Relaxed surfaces of Ta3Ni2Si (Fd-3m)

Miller indices refer to the conventional cell with roughly a = 11.1 Å. A slab's termination, or an adsorbate's site, needn't be the most stable one. Unless it was free, the lattice is the bulk crystal's, which may come from another functional.

A (111) slab (16 Ni, 8 Si and 24 Ta atoms), relaxed in r2SCAN with the first 17 atoms held:
48
Lattice="7.8597 0 0 -3.9298 6.8067 0 0 0 26.3562" pbc="T T F"
Si 0 2.269 11.158
Si 3.93 2.269 11.158
Si 1.965 5.672 11.158
Ni 1.965 3.403 11.942
Ta 1.965 0.706 12.263
Ta -0.371 4.752 12.263
Ta 4.301 4.752 12.263
Ni 4.6 0.387 12.489
Ni 7.19 0.387 12.489
Ni 5.895 2.63 12.489
Ta 0.371 2.483 13.867
Ta 3.559 2.483 13.867
Ta 1.965 5.244 13.867
Si 5.895 1.134 14.367
Ta -1.965 3.832 14.866
Ta -3.559 6.592 14.866
Ta -0.371 6.592 14.866
Ta 1.965 0.519 7.719
Ta -0.533 4.846 7.719
Ta 4.463 4.846 7.719
Si 1.965 3.403 7.852
Ta -0.414 2.03 8.398
Ta 4.344 2.03 8.398
Ta 1.965 6.15 8.398
Ni 1.965 1.928 9.848
Ni 0.687 4.141 9.848
Ni 3.243 4.141 9.848
Ta -1.965 3.791 10.005
Ta -3.594 6.613 10.005
Ta -0.336 6.613 10.005
Ni 5.895 1.134 10.413
Ni -0.675 1.879 16.223
Ni 4.605 1.879 16.223
Ni 1.965 6.451 16.223
Ta 1.965 1.545 16.458
Ta 0.356 4.332 16.458
Ta 3.574 4.332 16.458
Ni -1.965 5.672 16.769
Si 3.97 0.023 17.65
Si 7.82 0.023 17.65
Si 5.895 3.357 17.65
Ni 5.895 1.134 18.309
Ta 0.464 2.537 18.592
Ta 3.466 2.537 18.592
Ta 1.965 5.137 18.592
Ni 1.965 0.379 18.8
Ni -0.654 4.916 18.8
Ni 4.584 4.916 18.8

A (110) slab (24 Ni, 12 Si and 36 Ta atoms), relaxed in r2SCAN with the first 24 atoms held:
72
Lattice="7.8597 0 0 0 11.1153 0 0 0 25.3945" pbc="T T F"
Si 0 0 11.38
Si 3.93 0 11.38
Ta 1.965 1.914 11.38
Ni 4.6 2.305 11.38
Ni 7.19 2.305 11.38
Ta 5.895 4.693 11.38
Ta 1.965 6.422 11.38
Ni 0.67 8.81 11.38
Ni 3.26 8.81 11.38
Ta 5.895 9.201 11.38
Ni 5.895 0.474 12.675
Ni 1.965 10.642 12.675
Ta 0.371 4.168 12.974
Ta 3.559 4.168 12.974
Ta 4.301 6.947 12.974
Ta 7.489 6.947 12.974
Si 5.895 2.779 13.345
Si 1.965 8.336 13.345
Ta 0.371 1.389 13.716
Ta 3.559 1.389 13.716
Ta 4.301 9.726 13.716
Ta 7.489 9.726 13.716
Ni 5.895 5.084 14.015
Ni 1.965 6.031 14.015
Ni 4.579 3.208 7.537
Ni 7.211 3.208 7.537
Si 0 5.558 7.487
Si 3.93 5.558 7.487
Ni 0.649 7.907 7.537
Ni 3.281 7.907 7.537
Ta 5.895 0.832 7.613
Ta 1.965 10.283 7.613
Ta 1.965 3.599 7.683
Ta 5.895 7.517 7.683
Ni 5.895 5.035 8.72
Ni 1.965 6.08 8.72
Ta 0.425 1.358 8.989
Ta 3.505 1.358 8.989
Ta 4.355 9.757 8.989
Ta 7.435 9.757 8.989
Si 5.895 2.765 9.426
Si 1.965 8.35 9.426
Ta 0.38 4.193 9.832
Ta 3.549 4.193 9.832
Ta 4.31 6.922 9.832
Ta 7.479 6.922 9.832
Ni 5.895 0.506 10.13
Ni 1.965 10.61 10.13
Ta 5.895 0.84 15.29
Ni 4.629 3.263 15.307
Ni 7.16 3.263 15.307
Si 0 5.558 15.302
Si 3.93 5.558 15.302
Ni 0.699 7.852 15.307
Ni 3.231 7.852 15.307
Ta 1.965 10.275 15.29
Ta 1.965 3.608 15.375
Ta 5.895 7.507 15.375
Ni 5.895 5.06 16.755
Ni 1.965 6.055 16.755
Ta 0.45 1.501 16.876
Ta 3.48 1.501 16.876
Ta 4.38 9.614 16.876
Ta 7.41 9.614 16.876
Si 5.895 2.773 17.338
Si 1.965 8.342 17.338
Ni 5.895 0.419 17.634
Ta 0.359 4.196 17.572
Ta 3.571 4.196 17.572
Ta 4.289 6.919 17.572
Ta 7.501 6.919 17.572
Ni 1.965 10.696 17.634

A (311) slab (32 Ni, 16 Si and 48 Ta atoms), relaxed in r2SCAN with the first 35 atoms held:
96
Lattice="7.8597 0 0 -3.9298 13.0338 0 0 0 27.6725" pbc="T T F"
Ta -0.371 6.774 11.323
Ta 4.301 6.774 11.323
Ta 1.965 0.369 11.956
Ni 1.965 10.449 12.043
Ta -0.371 2.034 12.161
Ta 4.301 2.034 12.161
Ni 0.67 4.538 12.328
Ni 3.26 4.538 12.328
Ta 5.895 4.371 12.682
Si 1.965 6.517 12.738
Ta -1.965 8.663 12.794
Ni 0.67 8.496 13.147
Ni 3.26 8.496 13.147
Ta -0.371 11 13.315
Ta 4.301 11 13.315
Ni 1.965 2.585 13.433
Ta 1.965 12.665 13.52
Ta -0.371 6.26 14.153
Ta 4.301 6.26 14.153
Ni 5.895 2.181 14.29
Si 0 3.555 14.413
Si 3.93 3.555 14.413
Si 1.965 10.072 14.413
Ni 1.965 4.928 14.537
Ta 0.371 0.849 14.674
Ta 3.559 0.849 14.674
Ta 1.965 7.478 15.307
Ni 5.895 4.524 15.394
Ta -0.371 9.143 15.512
Ta 4.301 9.143 15.512
Ni 0.67 11.647 15.68
Ni 3.26 11.647 15.68
Ta -1.965 11.48 16.033
Si 5.895 0.592 16.089
Ta 1.965 2.738 16.145
Ni 1.965 1.001 7.662
Si -0.007 2.344 7.735
Si 3.937 2.344 7.735
Ni 5.895 3.754 7.845
Ta 0.39 5.122 7.847
Ta 3.54 5.122 7.847
Si -1.965 8.836 7.881
Ta 0.358 12.671 8.07
Ta 3.571 12.671 8.07
Ni 1.965 3.279 8.649
Ta 5.895 6.327 8.802
Ta 0.407 7.966 8.764
Ta 3.523 7.966 8.764
Ni -0.652 10.465 8.893
Ni 4.581 10.465 8.893
Ta 5.895 1.435 9.348
Ta 1.965 10.373 9.283
Si -1.965 12.428 9.323
Ni 0.684 1.39 9.845
Ni 3.246 1.39 9.845
Ta -0.407 3.815 10.006
Ta 4.336 3.815 10.006
Ta 1.965 5.592 10.123
Ni -1.965 8.553 10.175
Ta 0.36 12.192 10.805
Ta 3.57 12.192 10.805
Ni 1.965 8.114 10.925
Si 0.02 9.479 11.027
Si 3.91 9.479 11.027
Si 1.965 2.983 11.065
Ni -1.965 10.848 11.164
Ni -0.673 2.582 16.52
Ni 4.603 2.582 16.52
Ta 0.373 5.13 16.649
Ta 3.557 5.13 16.649
Ni 1.965 9.636 16.812
Ta -1.965 6.798 16.876
Ta 0.403 0.364 17.509
Ta 3.526 0.364 17.509
Ni -1.965 9.326 17.627
Si 5.895 4.164 17.719
Si 0.005 10.696 17.756
Si 3.925 10.696 17.756
Ni 1.965 12.011 17.777
Ta 0.381 7.916 18.114
Ta 3.549 7.916 18.114
Ta 5.895 1.47 18.787
Ta 0.391 3.21 18.828
Ta 3.539 3.21 18.828
Ta 1.965 5.629 18.812
Ni -1.965 11.614 18.902
Ni -0.724 5.717 19.049
Ni 4.654 5.717 19.049
Si -1.965 7.749 19.472
Ta 1.965 9.937 19.503
Ta 1.965 1.049 19.659
Ni -0.614 9.719 19.744
Ni 4.543 9.719 19.744
Ni 5.895 3.699 19.941
Ta 0.463 12.252 19.906
Ta 3.467 12.252 19.906

A (100) slab (32 Ni, 16 Si and 48 Ta atoms), relaxed in r2SCAN:
96
Lattice="7.8597 0 0 0 15.7194 0 0 0 26.0153" pbc="T T F"
Si 1.853 9.825 7.646
Si 6.006 9.825 7.646
Ni 0 8.486 7.997
Ni 0 11.163 7.997
Ni 0 0.509 8.064
Ni 0 3.421 8.064
Ta 0 5.929 8.345
Ta 0 13.72 8.345
Ta 2.404 7.429 8.82
Ta 5.456 7.429 8.82
Ta 2.404 12.22 8.82
Ta 5.456 12.22 8.82
Ta 2.368 4.368 8.907
Ta 5.492 4.368 8.907
Ta 2.368 15.281 8.907
Ta 5.492 15.281 8.907
Ta 3.93 9.825 9.258
Ni 1.321 1.965 9.545
Ni 6.538 1.965 9.545
Ta 3.93 1.965 9.754
Ni 1.264 9.825 9.871
Ni 6.596 9.825 9.871
Si 0 7.854 10.233
Si 0 11.795 10.233
Si 0 3.949 10.276
Si 0 15.701 10.276
Ni 1.279 5.911 10.724
Ni 6.581 5.911 10.724
Ni 1.279 13.738 10.724
Ni 6.581 13.738 10.724
Ta 3.93 5.869 11.021
Ta 3.93 13.78 11.021
Ta 2.32 0.417 11.612
Ta 5.54 0.417 11.612
Ta 2.32 3.513 11.612
Ta 5.54 3.513 11.612
Ta 2.352 8.236 11.609
Ta 5.508 8.236 11.609
Ta 2.352 11.413 11.609
Ta 5.508 11.413 11.609
Ta 0 1.965 12.082
Ta 0 9.825 12.238
Ni 0 4.621 12.589
Ni 0 7.196 12.551
Ni 0 12.453 12.551
Ni 0 15.028 12.589
Si 1.965 5.897 13.008
Si 5.895 5.897 13.008
Si 1.965 13.752 13.008
Si 5.895 13.752 13.008
Ni 3.93 4.621 13.426
Ni 3.93 15.028 13.426
Ni 3.93 7.196 13.465
Ni 3.93 12.453 13.465
Ta 3.93 9.825 13.778
Ta 3.93 1.965 13.933
Ta 1.61 0.417 14.404
Ta 6.25 0.417 14.404
Ta 1.61 3.513 14.404
Ta 6.25 3.513 14.404
Ta 1.578 8.236 14.406
Ta 6.281 8.236 14.406
Ta 1.578 11.413 14.406
Ta 6.281 11.413 14.406
Ta 0 5.869 14.994
Ta 0 13.78 14.994
Ni 2.651 5.911 15.291
Ni 5.209 5.911 15.291
Ni 2.651 13.738 15.291
Ni 5.209 13.738 15.291
Si 3.93 3.949 15.739
Si 3.93 15.701 15.739
Si 3.93 7.854 15.783
Si 3.93 11.795 15.783
Ni 2.666 9.825 16.145
Ni 5.194 9.825 16.145
Ta 0 1.965 16.261
Ni 2.609 1.965 16.47
Ni 5.251 1.965 16.47
Ta 0 9.825 16.758
Ta 1.562 4.368 17.108
Ta 6.298 4.368 17.108
Ta 1.562 15.281 17.108
Ta 6.298 15.281 17.108
Ta 1.526 7.429 17.196
Ta 6.333 7.429 17.196
Ta 1.526 12.22 17.196
Ta 6.333 12.22 17.196
Ta 3.93 5.929 17.671
Ta 3.93 13.72 17.671
Ni 3.93 0.509 17.952
Ni 3.93 3.421 17.952
Ni 3.93 8.486 18.018
Ni 3.93 11.163 18.018
Si 2.076 9.825 18.369
Si 5.783 9.825 18.369

A (331) slab (40 Ni, 20 Si and 60 Ta atoms), relaxed in r2SCAN with the first 41 atoms held:
120
Lattice="7.8597 0 0 3.9298 17.1298 0 0 0 27.8964" pbc="T T F"
Ta 9.825 16.168 11.837
Ni 4.6 15.788 11.927
Ni 7.19 15.788 11.927
Ta 3.559 5.324 11.993
Ta 8.231 5.324 11.993
Ta 5.895 13.463 12.475
Ni 5.895 1.66 12.55
Ni 1.965 7.376 12.579
Si 5.895 4.057 12.673
Ni 1.965 0.738 12.767
Ni 5.895 6.454 12.796
Ta 9.825 11.78 12.872
Ta 3.559 2.79 13.353
Ta 8.231 2.79 13.353
Ni 3.26 9.456 13.419
Ni 8.53 9.456 13.419
Ta 5.895 9.076 13.509
Si 3.93 7.213 13.948
Si 7.86 7.213 13.948
Ta 3.559 14.34 13.906
Ta 8.231 14.34 13.906
Si 5.895 15.777 13.948
Ta 4.301 0.085 13.991
Ta 7.489 0.085 13.991
Ta 1.965 5.349 14.387
Ni 4.6 4.969 14.477
Ni 7.19 4.969 14.477
Ta 4.301 11.635 14.543
Ta 7.489 11.635 14.543
Ta 5.895 2.645 15.025
Ni 1.965 7.971 15.1
Ni 5.895 13.687 15.129
Si 9.825 10.368 15.223
Ni 5.895 7.049 15.317
Ni 9.825 12.765 15.346
Ta 1.965 0.962 15.422
Ta 4.301 9.101 15.903
Ta 7.489 9.101 15.903
Ni 4.6 15.767 15.969
Ni 7.19 15.767 15.969
Ta 9.825 15.387 16.059
Ni 1.965 6.066 7.747
Ni 5.895 5.117 7.775
Ta 5.895 16.327 7.943
Ni 4.562 14.013 8.395
Ni 7.227 14.013 8.395
Ta 9.825 13.727 8.644
Si 5.895 3.048 8.738
Ta 0.451 1.625 8.784
Ta 3.479 1.625 8.784
Ta 4.49 7.173 8.779
Ta 7.3 7.173 8.779
Ta 3.516 4.449 8.857
Ta 8.274 4.449 8.857
Si 3.909 11.729 8.862
Si 7.88 11.729 8.862
Ta 5.895 9.921 9.321
Ni 3.262 9.446 9.363
Ni 8.528 9.446 9.363
Ta 8.275 16.143 9.436
Ta 11.375 16.143 9.436
Ni 5.895 1.058 9.904
Ta 1.965 7.121 9.95
Ni 5.895 12.533 9.934
Si 5.895 14.905 10.143
Ni 9.825 11.51 10.208
Ni 1.965 0.144 10.339
Ta 5.895 5.413 10.36
Ni 4.617 3.113 10.837
Ni 7.172 3.113 10.837
Ta 1.965 2.852 10.894
Ta 3.561 13.579 10.868
Ta 8.228 13.579 10.868
Si 3.926 0.912 11.375
Si 7.864 0.912 11.375
Ta 4.354 8.064 11.368
Ta 7.435 8.064 11.368
Si 9.825 9.469 11.391
Ta 4.318 10.928 11.435
Ta 7.472 10.928 11.435
Ta 3.56 3.504 16.446
Ta 8.229 3.504 16.446
Si 3.93 13.512 16.519
Si 7.859 13.512 16.519
Si 5.895 4.986 16.556
Ta 3.507 6.361 16.567
Ta 8.283 6.361 16.567
Ta 4.299 0.832 17.015
Ta 7.491 0.832 17.015
Ta 5.895 11.568 16.998
Ni 3.235 11.31 17.061
Ni 8.555 11.31 17.061
Ta 9.825 9 17.551
Ni 5.895 14.264 17.567
Ni 5.895 2.872 17.654
Si 5.895 16.649 17.751
Ni 1.965 1.9 17.95
Ta 5.895 7.488 17.904
Ni 9.825 13.361 18.006
Ta 1.965 4.528 18.545
Ta 8.271 15.408 18.46
Ta 11.378 15.408 18.46
Ni 4.598 4.87 18.63
Ni 7.191 4.87 18.63
Si 3.955 2.657 19.018
Si 7.835 2.657 19.018
Ta 4.386 10.033 19.026
Ta 7.403 10.033 19.026
Ta 4.364 12.822 19.12
Ta 7.425 12.822 19.12
Ta 5.895 0.666 19.243
Si 9.825 11.351 19.178
Ta 3.458 7.053 19.271
Ta 8.332 7.053 19.271
Ni 0.636 0.42 19.506
Ni 3.293 0.42 19.506
Ni 9.825 9.094 19.936
Ta 5.895 15.267 19.962
Si 5.895 6.045 20.145
Ni 5.895 8.368 20.157

A (211) slab (40 Ni, 20 Si and 60 Ta atoms), relaxed in r2SCAN with the first 46 atoms held:
120
Lattice="7.8597 0 0 0 19.2523 0 0 0 26.2445" pbc="T T F"
Ta 4.301 4.314 11.068
Ta 7.489 4.314 11.068
Ta 4.301 18.753 11.068
Ta 7.489 18.753 11.068
Ni 4.6 10.957 11.24
Ni 7.19 10.957 11.24
Ni 1.965 17.374 11.214
Ta 1.965 5.918 11.559
Ta 1.965 10.731 11.559
Si 1.965 3.209 11.988
Ni 5.895 8.842 11.988
Si 5.895 12.835 11.988
Ni 5.895 16.828 11.988
Ta 1.965 0.499 12.416
Ta 1.965 14.938 12.416
Ni 4.6 14.713 12.736
Ni 7.19 14.713 12.736
Ni 1.965 8.295 12.761
Ta 4.301 2.103 12.908
Ta 7.489 2.103 12.908
Ta 4.301 6.917 12.908
Ta 7.489 6.917 12.908
Si 0 9.626 13.122
Si 3.93 9.626 13.122
Ta 0.371 12.336 13.337
Ta 3.559 12.336 13.337
Ta 0.371 17.149 13.337
Ta 3.559 17.149 13.337
Ni 0.67 4.54 13.509
Ni 3.26 4.54 13.509
Ni 5.895 10.957 13.483
Ta 5.895 4.314 13.828
Ta 5.895 18.753 13.828
Ni 1.965 2.425 14.257
Si 1.965 6.417 14.257
Ni 1.965 10.41 14.257
Si 5.895 16.044 14.257
Ta 5.895 8.521 14.685
Ta 5.895 13.334 14.685
Ni 5.895 1.878 15.03
Ni 0.67 8.295 15.004
Ni 3.26 8.295 15.004
Ta 0.371 0.499 15.177
Ta 3.559 0.499 15.177
Ta 0.371 14.938 15.177
Ta 3.559 14.938 15.177
Ni 5.895 2.158 7.715
Si 5.895 6.475 7.77
Ni 4.604 8.254 8.35
Ni 7.186 8.254 8.35
Ni 1.965 1.784 8.355
Ta 1.965 13.032 8.405
Ta 4.294 0.386 8.475
Ta 7.495 0.386 8.475
Ta 1.965 8.21 8.491
Ta 4.363 14.909 8.462
Ta 7.426 14.909 8.462
Si 0.029 3.151 8.578
Si 3.901 3.151 8.578
Ni 5.895 4.401 8.756
Ta 0.376 5.905 8.864
Ta 3.554 5.905 8.864
Ta 0.456 10.745 8.886
Ta 3.474 10.745 8.886
Ni 0.642 17.314 8.98
Ni 3.288 17.314 8.98
Ta 5.895 12.419 9.214
Ta 5.895 17.103 9.246
Ni 1.965 3.996 9.567
Si 5.895 9.712 9.631
Ni 1.965 15.309 9.582
Si 1.965 19.205 9.691
Ta 5.895 2.058 10.223
Ni 0.668 1.882 10.507
Ni 3.261 1.882 10.507
Ta 5.895 6.623 10.507
Ta 0.373 13.31 10.631
Ta 3.557 13.31 10.631
Ni 5.895 14.717 10.574
Ta 0.345 8.506 10.677
Ta 3.585 8.506 10.677
Si 0.003 16.015 10.852
Si 3.927 16.015 10.852
Si 0.018 3.211 15.423
Si 3.911 3.211 15.423
Ta 4.283 5.941 15.608
Ta 7.507 5.941 15.608
Ta 4.276 10.774 15.568
Ta 7.514 10.774 15.568
Ni 1.965 4.539 15.7
Ni 4.598 17.369 15.747
Ni 7.192 17.369 15.747
Ta 1.965 17.133 16.029
Ta 1.965 12.397 16.064
Ni 5.895 3.964 16.384
Si 5.895 0.049 16.584
Si 1.965 9.523 16.607
Ni 5.895 15.266 16.646
Ta 1.965 2.124 17.012
Ta 1.965 6.861 17.043
Ta 4.447 8.471 17.335
Ta 7.342 8.471 17.335
Ni 1.965 14.771 17.335
Ni 4.606 1.934 17.363
Ni 7.183 1.934 17.363
Ta 4.316 13.371 17.358
Ta 7.473 13.371 17.358
Ta 5.895 11.102 17.704
Si 3.956 16.077 17.701
Si 7.833 16.077 17.701
Ta 0.432 18.845 17.714
Ta 3.498 18.845 17.714
Ta 0.426 4.386 17.838
Ta 3.504 4.386 17.838
Ta 5.895 6.124 17.905
Ni 0.754 11.131 17.902
Ni 3.176 11.131 17.902
Ni 5.895 17.429 17.878
Si 5.895 3.465 18.621
Ni 1.965 16.963 18.551

A (210) slab (40 Ni, 20 Si and 60 Ta atoms), relaxed in r2SCAN with the first 44 atoms held:
120
Lattice="11.1153 0 0 -5.5576 12.4273 0 0 0 27.3555" pbc="T T F"
Ta -1.389 9.79 11.427
Ni 2.305 1.878 11.602
Ta 1.389 9.086 11.662
Si 0 1.243 11.814
Si -2.779 7.456 11.814
Ni 8.81 0.607 12.025
Ta 4.168 5.827 11.966
Ta 6.947 5.123 12.2
Ni 0.474 3.516 12.421
Ni 6.031 7.668 12.449
Ta -3.643 11.806 12.435
Ta 0.865 11.806 12.435
Ta 1.389 6.062 12.67
Ni 3.252 10.577 12.845
Ta -1.389 5.358 12.904
Si 2.779 3.728 13.056
Si 5.558 9.942 13.056
Ta 6.947 2.099 13.208
Ni -3.252 9.306 13.268
Ta 4.168 1.395 13.443
Ni 5.084 3.94 13.692
Ta -0.865 8.078 13.678
Ta 3.643 8.078 13.678
Ni 5.084 12.215 13.664
Ta 9.726 2.334 13.912
Ta 1.389 1.629 14.147
Ni 7.863 6.849 14.087
Si 8.336 0 14.299
Si 5.558 6.214 14.299
Ni 3.252 5.578 14.511
Ta -1.389 10.798 14.451
Ta 1.389 10.094 14.686
Ni 6.031 0.212 14.935
Ta 0.865 4.35 14.92
Ta 7.472 4.35 14.92
Ni 6.031 8.487 14.906
Ta -4.168 11.033 15.155
Ni 3.252 3.121 15.33
Ta 4.168 10.328 15.39
Si 5.558 2.485 15.542
Si -2.779 8.699 15.542
Ta 1.389 7.07 15.694
Ni 7.863 1.85 15.754
Ta -1.389 6.366 15.928
Ni 5.975 5.881 7.735
Ta 7.446 1.822 7.819
Ni 3.294 0.491 8.097
Si -0.024 12.401 8.116
Si 8.33 6.188 8.16
Ta 1.258 4.564 8.32
Ta 4.025 7.577 8.302
Ta 6.458 8.66 8.259
Ni 2.274 11.804 8.374
Ta -1.48 3.874 8.537
Ni 5.009 2.282 8.706
Ni -0.463 6.396 8.724
Ta 4.607 10.714 8.69
Ta 4.024 4.728 8.893
Ta -2.067 10.518 8.872
Ni 2.307 9.367 9.094
Si 2.69 2.469 9.239
Ta 6.966 4.048 9.291
Si 0.021 8.653 9.3
Ta 9.633 0.974 9.471
Ni -2.288 8.043 9.466
Ta 1.271 0.124 9.622
Ni 0.458 2.652 9.876
Ta 1.938 6.818 9.929
Ni 0.475 10.932 9.892
Ta 6.352 6.765 10.033
Ta 6.833 1.068 10.275
Ni -2.305 5.638 10.415
Ta 4.082 0.339 10.461
Si -0.028 4.976 10.576
Si 2.778 11.18 10.591
Ta -4.143 9.651 10.701
Ni 2.259 4.315 10.801
Ta 4.257 8.863 10.823
Ta 4.654 3.131 11.153
Ta 9.179 3.121 11.221
Ni -0.484 7.26 11.194
Ni 5.07 11.428 11.213
Ni 5.059 4.734 16.141
Ta 3.604 0.618 16.175
Ta 10.284 0.587 16.16
Ni -0.489 8.909 16.173
Ta 4.258 7.318 16.535
Ni 2.304 11.797 16.545
Ta 6.965 6.557 16.653
Ta -1.396 3.401 16.792
Si 2.794 4.981 16.769
Si -0.002 11.194 16.797
Ni -2.282 10.548 16.951
Ta 1.39 2.65 17.215
Ni 6.069 1.013 17.278
Ta 6.381 9.467 17.31
Ta 1.916 9.317 17.444
Ni 0.505 5.259 17.493
Ta 6.884 3.659 17.691
Ni -2.311 8.118 17.94
Si 8.301 1.238 18.043
Ta 4.166 2.738 17.991
Si -0.013 7.5 18.063
Ta -3.959 12.3 18.079
Ni 2.317 6.794 18.262
Ta 4.189 11.407 18.362
Ni -0.491 1.487 18.537
Ta -2.012 5.522 18.468
Ni -0.456 9.764 18.619
Ta 4.665 5.499 18.652
Ni 2.279 4.3 18.921
Ta -1.235 12.328 18.904
Ta 6.425 7.597 19.089
Ta 3.994 8.649 19.063
Ta 1.418 11.614 19.076
Si -0.09 3.725 19.161
Si -2.747 10.098 19.2
Ni 8.777 3.098 19.345
Ni 6.044 10.274 19.627
Ta 6.313 1.899 19.656
